Relaxed structures from a DFT study of the intrinsic stacking fault on (111) in a random diamond-cubic Si0.833Sn0.167 alloy

They can include metastable forms and reference structures, such as a clean host or a free molecule. Learned potentials proposed many of the starting structures, and made any amorphous part.

The alloy (Si120Sn24), relaxed in r2SCAN:
144
Lattice="11.9291 -6.8873 0 0 13.7746 0 1.9882 1.1479 19.5159" pbc="T T T"
Si 7.887 4.611 0.176
Si 6.21 8.138 0.265
Si 7.932 -2.268 0.438
Si 4.064 -2.221 0.378
Si 2.017 1.143 0.372
Si 5.958 1.129 0.4
Si 9.717 1.238 0.445
Sn 11.885 4.631 0.423
Si 9.945 8.065 0.387
Sn 1.97 8.195 0.414
Si 11.95 -2.494 0.452
Si 4.041 4.361 0.522
Sn 7.846 4.511 2.734
Si 12.084 -2.384 2.78
Si 7.811 -2.322 2.792
Si 1.997 1.123 2.783
Si 5.929 1.084 2.812
Si 9.918 1.307 2.835
Sn 6 8.054 2.812
Si 10.007 8.224 2.779
Si 3.953 11.529 2.794
Si 3.964 4.479 2.879
Si 1.922 8.055 2.937
Si 12.109 4.534 2.963
Si 2.031 5.728 3.464
Si 3.85 9.279 3.504
Si 12.015 -4.596 3.618
Si 5.922 -1.17 3.609
Sn 9.961 -1.163 3.569
Si 3.956 2.214 3.649
Si 2.044 12.673 3.637
Si 7.877 2.148 3.702
Si 11.93 2.313 3.728
Si 5.812 5.66 3.742
Sn 10.044 5.833 3.724
Si 8.078 9.28 3.727
Si 11.902 -4.674 6.036
Si 6.12 -1.055 5.997
Sn 1.95 5.678 6.042
Sn 4.035 9.11 6.043
Si 1.868 12.776 6.04
Si 9.896 -1.341 6.134
Si 3.964 2.222 6.058
Si 7.825 2.367 6.089
Si 11.976 2.422 6.112
Si 6.017 5.685 6.114
Si 8.014 9.166 6.139
Si 9.902 5.754 6.269
Si 11.794 -2.479 6.836
Si 5.948 1.148 6.846
Si 4.107 4.479 6.834
Si 7.92 -2.329 6.933
Sn 9.914 1.1 6.931
Si 1.943 1.209 6.893
Si 7.948 4.599 6.934
Si 11.913 4.682 6.899
Si 6.12 7.917 6.933
Si 9.968 8.02 6.93
Si 1.888 8.093 6.964
Sn 3.998 11.678 6.987
Si 5.839 1.009 9.232
Si 1.938 1.093 9.316
Si 8 4.736 9.34
Si 11.925 4.738 9.281
Si 9.936 8.036 9.317
Si 2.118 8.075 9.313
Si 6.015 8.085 9.329
Si 7.863 -2.29 9.353
Sn 11.872 -2.345 9.415
Sn 4.057 4.553 9.421
Si 9.915 1.007 9.48
Si 3.972 11.478 9.549
Si 7.982 9.203 10.003
Si 3.943 2.064 10.122
Si 9.971 5.794 10.148
Si 1.976 12.631 10.07
Si 11.888 -4.788 10.234
Si 5.932 -1.15 10.201
Sn 7.86 2.305 10.217
Si 1.996 5.91 10.188
Si 6.129 5.89 10.219
Si 4.026 9.181 10.178
Si 9.748 -1.177 10.289
Sn 11.959 2.348 10.251
Si 4.028 2.103 12.456
Si 1.967 5.951 12.524
Si 11.755 -4.693 12.597
Si 6.003 -1.06 12.588
Si 9.926 5.666 12.574
Si 5.986 5.865 12.585
Si 3.932 9.179 12.587
Sn 7.941 9.175 12.566
Sn 1.943 12.638 12.639
Si 9.923 -1.137 12.664
Si 8.099 2.206 12.769
Si 11.929 2.312 12.813
Sn 1.985 3.45 13.173
Si 5.823 10.454 13.228
Si 11.875 0.037 13.396
Sn 5.969 3.443 13.449
Si 8.008 6.737 13.436
Si 3.976 6.916 13.365
Si 9.992 -3.365 13.459
Si 4.084 0.02 13.501
Si 7.987 -0.038 13.516
Si 9.975 3.439 13.497
Si 11.746 6.903 13.518
Si 1.995 10.219 13.51
Si 3.834 6.777 15.736
Si 9.849 -3.5 15.821
Si 11.85 0.169 15.756
Si 8.145 6.707 15.791
Sn 5.953 10.514 15.762
Si 4.002 0.043 15.895
Si 7.988 0.063 15.906
Sn 2.123 3.371 15.905
Si 9.932 3.447 15.885
Si 11.912 6.844 15.893
Si 1.981 10.356 15.878
Si 6.004 3.442 16.021
Sn 5.997 7.886 16.479
Si 1.937 8.044 16.481
Si 11.893 4.555 16.625
Si 9.975 8.013 16.637
Si 8.067 -2.175 16.689
Si 1.984 0.988 16.722
Si 5.983 1.15 16.738
Si 9.931 1.222 16.689
Si 7.996 4.522 16.696
Si 3.865 11.602 16.67
Sn 11.834 -2.186 16.755
Si 4.129 4.644 16.786
Sn 13.717 1.053 19.043
Si 11.785 4.55 18.995
Si 10.034 8.054 19.014
Si 4.109 11.692 18.991
Si 8.024 -2.229 19.064
Si 9.874 1.139 19.127
Si 5.99 1.174 19.122
Si 1.988 1.301 19.086
Si 7.958 4.514 19.073
Si 4.029 4.56 19.155
Sn 6.15 7.905 19.196
Si 11.877 -2.294 19.299

The alloy (Si120Sn24), relaxed in r2SCAN:
144
Lattice="11.9291 -6.8873 0 0 13.7746 0 -1.9882 1.1479 19.516" pbc="T T T"
Si 7.887 4.611 0.186
Si 4.064 -2.237 0.341
Si 6.202 8.136 0.274
Si 9.95 -5.712 0.371
Si 7.937 -2.265 0.445
Si 2.02 1.142 0.383
Si 5.959 1.128 0.429
Si 9.721 1.233 0.398
Sn 1.988 8.191 0.422
Si 0.02 4.397 0.466
Si 4.037 4.36 0.506
Sn -0.04 11.514 0.455
Si 3.951 -2.275 2.734
Sn 7.85 4.505 2.748
Si 10.013 -5.558 2.752
Si 7.82 -2.32 2.803
Si 2.003 1.126 2.799
Si 9.931 1.295 2.764
Si 0.15 4.506 2.801
Sn 5.979 8.051 2.826
Si 5.932 1.078 2.859
Si 3.957 4.482 2.858
Si 1.937 8.045 2.947
Si 0.19 11.411 3.009
Si 2.038 5.723 3.481
Si 5.887 -1.211 3.587
Si 2.091 -1.115 3.618
Sn 9.965 -1.134 3.597
Si 0.074 2.288 3.623
Si 3.84 9.29 3.561
Si 8.084 -4.514 3.688
Si 7.932 2.131 3.691
Si 3.948 2.246 3.67
Si 5.797 5.647 3.735
Sn 10.045 5.843 3.731
Si -0.013 9.155 3.699
Si 5.974 -1.285 5.97
Si 2.132 -1.016 6.016
Si -0.062 2.234 6.043
Si 8.013 -4.607 6.082
Si 3.878 2.353 6.08
Si 8.098 2.351 6.069
Sn 1.952 5.691 6.064
Si 5.978 5.684 6.105
Si -0.073 9.06 6.074
Sn 3.964 9.233 6.136
Si 9.865 -1.177 6.183
Si 9.822 5.862 6.272
Si 7.903 -2.353 6.792
Si 1.941 1.201 6.848
Si -0.166 4.462 6.839
Sn 5.995 1.106 6.877
Si 9.944 1.103 6.921
Si 7.944 4.6 6.885
Si 6.107 7.943 6.896
Si 9.921 -5.685 6.962
Si 4.008 -2.103 6.971
Si 4.076 4.56 6.973
Si 1.833 8.071 7.004
Sn 0.039 11.497 6.95
Si 1.857 1.024 9.235
Si 10.089 1.181 9.297
Si 7.926 4.716 9.269
Si 5.972 8.005 9.289
Si 3.914 -2.251 9.37
Sn 7.886 -2.318 9.389
Si 5.944 0.998 9.438
Sn 0.049 4.552 9.421
Si 4.045 4.735 9.359
Si 9.901 7.998 9.362
Si 1.985 8.116 9.376
Si 0.012 11.452 9.535
Si 9.93 5.73 10.035
Si 4.009 9.21 9.955
Si 9.938 -0.97 10.206
Si -0.024 2.074 10.155
Sn 3.896 2.3 10.208
Sn 7.986 2.33 10.233
Si 6.004 5.787 10.169
Si 2.142 5.889 10.191
Si 7.902 9.003 10.218
Si 0.025 9.186 10.239
Si 1.956 12.632 10.193
Si 5.785 -1.158 10.313
Si 9.915 -0.932 12.539
Si 0.059 2.109 12.481
Sn 3.971 9.178 12.532
Si 2.023 -1.056 12.582
Si 5.958 5.668 12.583
Sn 9.899 5.743 12.614
Si 2.009 5.861 12.566
Si 7.773 9.093 12.584
Si -0.057 9.18 12.626
Si 5.955 -1.127 12.681
Si 4.13 2.203 12.763
Si 7.955 2.307 12.801
Sn 9.935 -3.436 13.175
Si 1.853 10.455 13.22
Si 7.903 0.043 13.415
Si 4.031 6.74 13.421
Si 0.002 6.909 13.369
Si 6.014 -3.362 13.455
Si 0.106 0.016 13.501
Si 4.009 -0.037 13.516
Si 9.937 3.336 13.52
Sn 2.006 3.447 13.454
Si 6.005 3.437 13.495
Si 7.781 6.911 13.508
Si -0.14 6.77 15.735
Si 7.876 0.174 15.771
Si 4.168 6.707 15.78
Si 5.873 10.273 15.817
Sn 1.982 10.517 15.756
Sn 10.073 -3.521 15.909
Si 0.026 0.038 15.896
Si 4.011 0.063 15.905
Si 5.959 3.447 15.885
Si 9.926 3.469 15.881
Si 7.94 6.85 15.887
Si 2.032 3.443 16.027
Si 9.898 1.156 16.483
Sn 2.021 7.887 16.464
Si 7.915 4.564 16.625
Si 5.994 8.012 16.635
Si 4.095 -2.175 16.687
Si 2.006 1.152 16.743
Si 5.948 1.223 16.691
Si 4.023 4.523 16.699
Si 9.941 7.87 16.727
Si -0.118 11.596 16.663
Sn 7.856 -2.185 16.757
Si 0.15 4.64 16.79
Sn 9.759 1.051 19.04
Si 7.81 4.56 18.995
Si 6.052 8.053 19.017
Si 0.122 11.683 18.984
Si 9.947 -5.595 19.092
Si 4.055 -2.233 19.06
Si 5.889 1.137 19.125
Si 2.016 1.174 19.129
Si 3.984 4.51 19.079
Si 0.046 4.556 19.158
Sn 2.177 7.901 19.177
Si 7.902 -2.291 19.301

The alloy (Si120Sn24), relaxed in r2SCAN:
144
Lattice="11.9291 -6.8873 0 0 13.7746 0 0 -2.2958 19.5171" pbc="T T T"
Si 7.883 4.609 0.19
Si 6.197 8.128 0.252
Si 9.953 -5.717 0.373
Si 4.061 -2.222 0.356
Si 2.02 1.137 0.389
Si 5.954 1.126 0.398
Si 9.712 1.237 0.406
Si 0.014 4.399 0.446
Sn 11.887 4.628 0.414
Si 7.927 -2.253 0.485
Si 4.045 4.36 0.507
Sn 1.966 8.201 0.457
Si 10.019 -5.567 2.757
Si 3.945 -2.249 2.758
Si 2.006 1.118 2.812
Si 5.926 1.081 2.81
Si 9.913 1.303 2.778
Si 0.15 4.512 2.769
Sn 7.837 4.501 2.757
Sn 5.978 8.03 2.795
Si 7.811 -2.295 2.862
Si 3.973 4.479 2.859
Si 1.913 8.059 2.993
Si 0.18 11.413 2.95
Si 2.042 5.71 3.445
Si 3.856 9.294 3.507
Si 5.869 -1.156 3.642
Si 2.049 -1.13 3.641
Sn 9.992 -1.125 3.617
Si 0.084 2.308 3.607
Si 8.071 -4.527 3.655
Si 7.891 2.118 3.685
Si 3.975 2.232 3.658
Si 11.88 2.313 3.72
Sn 10.05 5.818 3.722
Si 5.8 5.648 3.773
Si 8.049 -4.753 6.017
Si 11.909 -4.636 6.021
Sn 2.016 5.558 6.004
Sn 4.148 9.317 6.045
Si 1.944 -1.101 6.057
Si 5.844 -1.005 6.057
Si 3.999 2.255 6.071
Si 7.917 2.266 6.077
Si 11.719 2.438 6.097
Si 10.046 -1.065 6.205
Si 6.008 5.653 6.159
Si 9.93 5.729 6.271
Si 9.99 -5.78 6.824
Si 1.978 1.175 6.772
Si 11.84 -2.432 6.932
Sn 7.91 -2.334 6.899
Si 3.933 -2.065 6.924
Si 5.956 1.203 6.902
Si 9.878 1.205 6.922
Si 7.981 4.521 6.901
Si 11.906 4.655 6.939
Si 6.143 7.927 6.934
Si 4.116 4.46 6.968
Sn 1.865 8.112 7.002
Si 3.85 -2.388 9.272
Si 6.016 1.302 9.318
Si 9.911 1.296 9.297
Si 11.901 4.528 9.345
Si 0.142 4.588 9.293
Si 7.934 4.55 9.299
Si 5.931 8.022 9.343
Sn 9.911 -5.744 9.409
Sn 2.049 1.132 9.381
Si 4.017 4.629 9.352
Si 7.913 -2.447 9.455
Si 1.969 8.006 9.558
Si 5.998 5.741 10
Si 1.952 -1.349 10.147
Si 11.91 2.288 10.081
Si 3.956 9.174 10.143
Sn 5.888 -1.12 10.225
Sn 9.974 -1.116 10.217
Si 7.97 2.34 10.173
Si 4.136 2.433 10.213
Si 0.021 2.465 10.24
Si 9.892 5.552 10.188
Si 2.027 5.717 10.189
Si 7.778 -4.618 10.301
Si 2.033 -1.321 12.476
Si 4.019 9.267 12.547
Si 11.914 -4.382 12.563
Si 7.932 2.22 12.589
Sn 11.879 2.303 12.643
Si 3.997 2.412 12.583
Si 9.756 5.644 12.565
Si 1.94 5.725 12.596
Sn 5.954 5.727 12.564
Si 7.943 -4.578 12.673
Si 6.118 -1.233 12.774
Si 9.944 -1.139 12.79
Sn 11.909 -6.882 13.191
Si 3.835 7.013 13.214
Si 9.89 -3.402 13.41
Si 6.013 3.292 13.441
Si 1.995 3.467 13.381
Si 5.997 -3.482 13.503
Sn 3.986 0 13.46
Si 7.996 -0.008 13.499
Si 9.755 3.47 13.508
Si 0.002 6.771 13.507
Si 8.003 6.966 13.457
Si 2.102 10.35 13.48
Si 1.85 3.33 15.746
Si 9.863 -3.27 15.768
Si 6.151 3.265 15.796
Si 7.861 6.83 15.821
Sn 3.97 7.077 15.753
Si 5.998 -3.381 15.897
Sn 0.123 -0.068 15.921
Si 7.949 0.002 15.884
Si 11.918 0.023 15.873
Si 9.925 3.408 15.885
Si 2.018 10.37 15.879
Si 4.018 0 16.028
Si 11.885 -2.286 16.485
Sn 4.004 4.449 16.478
Si 9.904 1.118 16.618
Si 7.985 4.567 16.638
Si 3.993 -2.294 16.733
Si 7.937 -2.224 16.687
Si 6.012 1.077 16.696
Si 1.874 8.153 16.66
Si 6.084 8.158 16.695
Si 0.003 11.316 16.714
Sn 9.833 -5.625 16.774
Si 2.139 1.195 16.796
Sn 11.739 -2.386 19.042
Si 9.793 1.114 18.988
Si 8.042 4.604 19.016
Si 2.118 8.237 18.984
Si 6.041 -5.671 19.078
Si 3.999 -2.27 19.116
Si 7.876 -2.31 19.121
Si 0.007 -2.147 19.078
Si 5.974 1.066 19.07
Si 2.037 1.109 19.165
Sn 4.142 4.463 19.191
Si 9.874 -5.735 19.32

The alloy (Si120Sn24), relaxed in r2SCAN:
144
Lattice="11.9291 -6.8873 0 0 13.7746 0 -1.9882 1.1479 19.5201" pbc="T T T"
Si 7.882 4.621 0.187
Si 6.207 8.134 0.252
Si 9.943 -5.714 0.374
Si 4.054 -2.233 0.36
Si 2.024 1.14 0.363
Si 5.96 1.122 0.411
Si 9.704 1.237 0.403
Si 0.028 4.398 0.447
Sn 1.972 8.201 0.442
Si 7.931 -2.256 0.476
Si 4.038 4.356 0.538
Sn -0.047 11.512 0.461
Sn 7.836 4.525 2.748
Si 10.004 -5.557 2.76
Si 3.936 -2.265 2.762
Si 7.822 -2.301 2.841
Si 2.01 1.121 2.775
Si 5.933 1.071 2.833
Si 9.901 1.301 2.772
Si 0.161 4.506 2.776
Sn 5.987 8.057 2.797
Si 3.959 4.475 2.899
Si 1.915 8.061 2.971
Si 0.164 11.413 3.009
Si 2.031 5.735 3.479
Si 3.853 9.277 3.538
Si 5.877 -1.198 3.611
Si 2.052 -1.105 3.623
Sn 9.998 -1.132 3.594
Si 0.088 2.285 3.587
Si 8.07 -4.501 3.69
Si 3.973 2.205 3.665
Si 7.894 2.153 3.682
Si 5.795 5.675 3.744
Sn 10.033 5.844 3.742
Si -0.057 9.165 3.707
Si 5.84 -1.223 5.988
Si 1.974 -0.981 6.003
Si 0.009 2.225 5.979
Si 7.921 2.423 6.048
Sn 1.986 5.706 6.044
Si 8.065 -4.569 6.069
Si 4.02 2.209 6.062
Si 6.021 5.707 6.097
Si -0.239 9.122 6.058
Sn 4.114 9.134 6.078
Si 10.039 -1.228 6.162
Si 9.95 5.788 6.282
Si 1.99 3.239 6.744
Si 10.042 -3.495 6.788
Si 5.948 3.458 6.826
Si 6.17 -3.377 6.913
Si 3.976 -0.052 6.878
Si 0.014 0.036 6.877
Sn 7.906 -0.005 6.903
Si 9.873 3.489 6.888
Si 7.953 6.923 6.905
Sn 1.819 10.402 6.948
Si 4.129 6.749 6.998
Si -0.105 6.943 6.99
Si 6.003 3.599 9.202
Si 4.017 -0.217 9.282
Sn 1.888 3.506 9.307
Si 10.073 3.521 9.269
Si 7.902 6.876 9.313
Si 5.952 10.303 9.304
Si 0.063 13.716 9.27
Sn 9.881 -3.485 9.379
Si 3.994 6.916 9.36
Si -0.045 7.035 9.381
Si 7.887 -0.106 9.472
Si 1.958 10.346 9.523
Si 9.959 5.777 9.967
Si 3.975 9.2 9.979
Si 5.953 -1.273 10.215
Si 2.005 -1.151 10.18
Si 9.943 -1.004 10.19
Si -0.018 2.08 10.203
Sn 4.128 2.188 10.199
Sn 7.995 2.36 10.222
Si 5.954 5.758 10.16
Si 1.947 5.958 10.172
Si 7.747 9.071 10.198
Si -0.017 9.258 10.22
Si 9.92 -0.955 12.549
Si 0.047 2.126 12.532
Si 2.022 -1.059 12.589
Si 5.974 -1.149 12.633
Si 5.944 5.643 12.589
Sn 9.926 5.745 12.572
Si 1.965 5.87 12.566
Si 7.747 9.107 12.588
Si -0.078 9.206 12.631
Sn 3.969 9.179 12.563
Si 4.18 2.188 12.768
Si 7.946 2.315 12.806
Sn 9.913 -3.443 13.245
Si 1.843 10.457 13.249
Si 7.904 0.04 13.4
Sn 2.035 3.442 13.437
Si 4.01 6.73 13.415
Si -0.017 6.926 13.386
Si 6.007 -3.355 13.483
Si 4.029 -0.055 13.496
Si 0.109 0.019 13.512
Si 6.014 3.435 13.536
Si 9.923 3.352 13.525
Si 7.784 6.903 13.47
Si -0.149 6.783 15.748
Si 7.875 0.174 15.762
Si 4.153 6.704 15.779
Si 5.866 10.28 15.837
Sn 1.979 10.514 15.785
Si 0.024 0.036 15.902
Si 4.02 0.053 15.891
Si 5.96 3.449 15.914
Si 9.918 3.479 15.887
Si 7.942 6.849 15.861
Sn 10.061 -3.517 15.967
Si 2.047 3.44 16.015
Si 9.888 1.164 16.49
Sn 2.014 7.883 16.495
Si 7.914 4.572 16.637
Si 5.995 8.007 16.615
Si 4.092 -2.17 16.709
Si 2.014 1.145 16.729
Si 5.951 1.216 16.69
Si 4.022 4.526 16.714
Si 9.936 7.861 16.735
Si -0.122 11.597 16.676
Sn 7.842 -2.173 16.784
Si 0.165 4.643 16.783
Sn 9.749 1.06 19.05
Si 7.805 4.567 19.005
Si 6.055 8.05 18.997
Si 0.118 11.686 18.996
Si 9.941 -5.6 19.099
Si 4.052 -2.226 19.083
Si 5.888 1.13 19.121
Si 2.02 1.168 19.118
Si 3.982 4.513 19.092
Si 0.06 4.556 19.153
Sn 2.166 7.899 19.211
Si 7.895 -2.287 19.326

The alloy (Si120Sn24), relaxed in r2SCAN:
144
Lattice="11.9291 -6.8873 0 0 13.7746 0 0 -2.2958 19.5174" pbc="T T T"
Si 7.883 4.628 0.187
Si 6.203 8.125 0.249
Si 9.945 -5.717 0.376
Si 4.055 -2.23 0.374
Si 2.025 1.141 0.361
Si 5.959 1.115 0.411
Si 9.706 1.235 0.388
Sn 1.959 8.208 0.436
Si 7.927 -2.254 0.486
Si 0.025 4.395 0.459
Si 4.044 4.359 0.536
Sn 11.883 4.622 0.464
Sn 7.832 4.542 2.747
Si 10.007 -5.564 2.763
Si 3.933 -2.26 2.782
Si 2.011 1.12 2.771
Si 5.93 1.062 2.831
Si 9.899 1.301 2.758
Si 0.159 4.499 2.788
Sn 5.984 8.032 2.792
Si 7.813 -2.301 2.855
Si 3.969 4.476 2.893
Si 1.9 8.06 2.968
Si 0.166 11.413 3.012
Si 2.038 5.731 3.464
Si 3.851 9.266 3.503
Si 2.043 -1.095 3.643
Sn 9.995 -1.129 3.593
Si 3.975 2.208 3.648
Si 7.889 2.164 3.647
Si 0.092 2.273 3.595
Si 8.062 -4.511 3.674
Si 5.871 -1.198 3.653
Si 11.858 2.284 3.713
Si 5.791 5.663 3.791
Sn 10.038 5.84 3.754
Si 8.056 -4.584 6.044
Si 5.831 -1.215 6.049
Si 1.953 -0.959 6.032
Si 0.011 2.204 5.993
Si 4.018 2.217 6.035
Si 7.909 2.437 5.998
Sn 2.004 5.697 6.025
Sn 4.128 9.115 6.027
Si 11.674 2.244 6.069
Si 10.044 -1.226 6.159
Si 6.01 5.688 6.163
Si 9.948 5.779 6.295
Si 10.033 -3.506 6.734
Si 1.996 3.232 6.74
Si 6.164 -3.411 6.906
Si 3.947 -0.003 6.898
Sn 7.927 0.034 6.873
Si 11.853 0.047 6.949
Si 5.945 3.412 6.872
Si 9.831 3.486 6.91
Si 7.963 6.919 6.913
Sn 1.85 10.391 6.88
Si 11.913 -6.856 6.959
Si 4.11 6.769 7.028
Si 5.968 -3.592 9.285
Sn 9.878 -3.588 9.295
Si 3.867 0.045 9.308
Si 5.996 3.415 9.29
Sn 2.002 3.451 9.311
Si 9.913 3.459 9.316
Si 7.901 6.824 9.315
Si 0.153 7.075 9.306
Si 11.907 -6.97 9.389
Si 7.934 0.21 9.422
Si 4.002 6.913 9.401
Si 2.007 10.373 9.434
Si 5.947 5.679 10
Si 0.007 9.299 10.048
Si 1.982 -1.157 10.121
Si 9.871 5.705 10.119
Si 3.976 9.205 10.135
Si 7.784 -4.765 10.228
Sn 5.952 -1.189 10.217
Si 0.002 2.124 10.232
Si 4.114 2.258 10.176
Si 7.966 2.403 10.201
Si 2.003 5.902 10.195
Sn 10.015 -0.988 10.269
Si 2.042 -1.266 12.476
Si 9.761 5.682 12.537
Si 7.947 -4.596 12.628
Si 11.907 -4.443 12.557
Si 7.934 2.235 12.612
Sn 11.894 2.302 12.625
Si 3.992 2.384 12.565
Sn 5.951 5.716 12.578
Si 1.932 5.774 12.607
Si 4.019 9.262 12.555
Si 6.133 -1.251 12.78
Si 9.948 -1.14 12.833
Sn 11.909 -6.904 13.288
Si 1.987 3.472 13.33
Si 3.841 7.017 13.252
Si 9.892 -3.422 13.386
Si 5.998 3.282 13.448
Si 6.008 -3.5 13.491
Si 11.927 -0.103 13.538
Sn 4.009 -0.007 13.491
Si 7.998 -0.006 13.517
Si 9.769 3.493 13.48
Si 8.004 6.968 13.457
Si 2.107 10.378 13.456
Si 1.845 3.338 15.708
Si 9.863 -3.277 15.75
Si 6.137 3.262 15.803
Si 7.86 6.834 15.821
Sn 3.97 7.074 15.787
Si 6.005 -3.392 15.887
Si 7.946 0.006 15.9
Si 11.916 0.034 15.895
Si 9.929 3.421 15.865
Si 2.02 10.383 15.866
Sn 0.121 -0.079 16.002
Si 4.029 -0.005 16.051
Si 11.881 -2.287 16.474
Sn 3.992 4.443 16.492
Si 9.902 1.134 16.623
Si 7.983 4.571 16.62
Si 4.001 -2.302 16.734
Si 7.938 -2.228 16.677
Si 6.013 1.08 16.722
Si 1.872 8.171 16.665
Si 6.086 8.159 16.707
Si 0.003 11.296 16.74
Sn 9.824 -5.615 16.789
Si 2.15 1.213 16.789
Sn 11.737 -2.394 19.036
Si 9.793 1.127 18.996
Si 8.043 4.611 18.995
Si 2.109 8.255 18.99
Si 6.04 -5.672 19.087
Si 4.006 -2.279 19.119
Si 7.875 -2.316 19.111
Si 0.004 -2.161 19.101
Si 5.975 1.068 19.097
Si 2.046 1.121 19.159
Sn 4.141 4.46 19.207
Si 9.877 -5.731 19.333

The alloy (Si120Sn24), relaxed in r2SCAN:
144
Lattice="11.9291 -6.8873 0 0 13.7746 0 1.9882 1.1479 19.5204" pbc="T T T"
Si 7.883 4.622 0.191
Si 6.205 8.131 0.243
Si 11.958 -2.488 0.446
Si 4.051 -2.231 0.362
Si 2.024 1.143 0.358
Si 5.96 1.121 0.414
Si 9.704 1.239 0.405
Si 9.939 8.065 0.371
Si 7.93 -2.259 0.466
Si 4.04 4.362 0.54
Sn 11.883 4.628 0.464
Sn 1.969 8.206 0.452
Si 12.093 -2.382 2.774
Si 7.814 -2.307 2.831
Si 2.01 1.122 2.767
Si 5.929 1.07 2.833
Si 9.895 1.31 2.776
Sn 7.831 4.526 2.755
Sn 5.991 8.043 2.788
Si 9.998 8.227 2.758
Si 3.933 11.514 2.767
Si 3.961 4.48 2.898
Si 12.097 4.526 3.014
Si 1.909 8.059 2.984
Si 2.032 5.73 3.494
Si 3.859 9.271 3.509
Si 12.02 -4.605 3.58
Si 5.877 -1.199 3.615
Sn 9.99 -1.132 3.555
Si 2.047 12.679 3.635
Si 3.969 2.213 3.651
Si 7.881 2.153 3.692
Si 11.865 2.279 3.728
Sn 10.035 5.852 3.722
Si 8.059 9.273 3.702
Si 5.79 5.67 3.769
Si 11.94 -4.67 5.97
Si 5.84 -1.215 5.995
Si 4.008 2.224 6.041
Sn 4.132 9.129 6.035
Si 1.962 12.81 6.022
Si 10.031 -1.235 6.106
Si 11.677 2.235 6.089
Si 7.895 2.424 6.061
Sn 1.99 5.695 6.066
Si 6.008 5.699 6.132
Si 8.046 9.206 6.089
Si 9.946 5.799 6.254
Si 10.049 -3.491 6.737
Si 1.983 3.222 6.773
Si 3.981 -0.018 6.859
Sn 7.926 -0.015 6.899
Si 5.918 3.447 6.877
Si 9.843 3.516 6.867
Si 7.955 6.904 6.909
Si 11.915 6.931 6.909
Sn 1.851 10.391 6.897
Si 6.142 10.407 6.94
Si 11.802 0.024 6.966
Si 4.121 6.777 7.016
Si 9.925 3.604 9.234
Sn 9.931 -3.506 9.307
Si 4.063 -0.036 9.26
Si 11.878 -0.034 9.343
Si 5.861 3.517 9.286
Si 7.889 6.848 9.311
Si 11.95 6.836 9.319
Si 5.947 10.34 9.345
Sn 1.99 3.379 9.364
Si 3.975 6.956 9.381
Si 2.133 10.436 9.442
Si 7.947 -0.136 9.469
Si 7.794 9.078 10.037
Si 2.06 12.693 10.042
Si 4.127 2.168 10.107
Si 5.909 5.759 10.146
Si 9.927 5.782 10.126
Si 1.967 5.884 10.125
Si 5.962 -1.188 10.187
Sn 7.946 2.322 10.205
Sn 11.941 2.385 10.24
Si 4.008 9.221 10.167
Si 11.894 -4.802 10.286
Si 9.953 -1.102 10.266
Si 4.06 2.139 12.464
Si 5.949 5.831 12.549
Si 1.959 5.937 12.502
Si 11.763 -4.684 12.644
Si 5.985 -1.085 12.592
Si 9.92 5.658 12.57
Si 3.934 9.198 12.595
Sn 7.919 9.164 12.599
Sn 1.982 12.652 12.624
Si 9.976 -1.121 12.662
Si 8.13 2.218 12.771
Si 11.911 2.309 12.816
Sn 2.002 3.452 13.226
Si 3.965 6.915 13.345
Si 5.816 10.452 13.288
Si 11.9 0.044 13.425
Si 7.981 6.714 13.418
Si 9.988 -3.357 13.457
Si 4.102 0.044 13.504
Si 8 -0.043 13.477
Sn 5.997 3.44 13.484
Si 9.983 3.447 13.529
Si 11.756 6.893 13.503
Si 1.985 10.227 13.498
Si 3.827 6.777 15.72
Si 9.84 -3.496 15.819
Si 11.866 0.175 15.779
Si 8.126 6.693 15.782
Sn 5.949 10.511 15.813
Si 4.007 0.05 15.899
Si 7.994 0.058 15.879
Si 9.935 3.451 15.91
Si 11.914 6.839 15.881
Si 1.973 10.36 15.87
Sn 2.126 3.372 15.953
Si 6.018 3.44 16.046
Sn 5.984 7.873 16.49
Si 1.949 8.052 16.494
Si 11.894 4.562 16.637
Si 9.966 8.005 16.613
Si 8.07 -2.167 16.701
Si 1.983 0.977 16.733
Si 5.993 1.144 16.74
Si 9.927 1.216 16.684
Si 7.998 4.522 16.725
Si 3.848 11.607 16.674
Sn 11.823 -2.183 16.77
Si 4.139 4.652 16.792
Si 11.783 4.565 19.006
Si 10.028 8.05 18.994
Si 4.089 11.691 18.997
Si 8.026 -2.225 19.077
Si 9.862 1.131 19.118
Sn 13.728 1.063 19.053
Si 5.996 1.168 19.123
Si 1.986 1.291 19.099
Si 7.959 4.514 19.101
Si 4.036 4.563 19.158
Sn 6.133 7.901 19.207
Si 11.872 -2.287 19.315
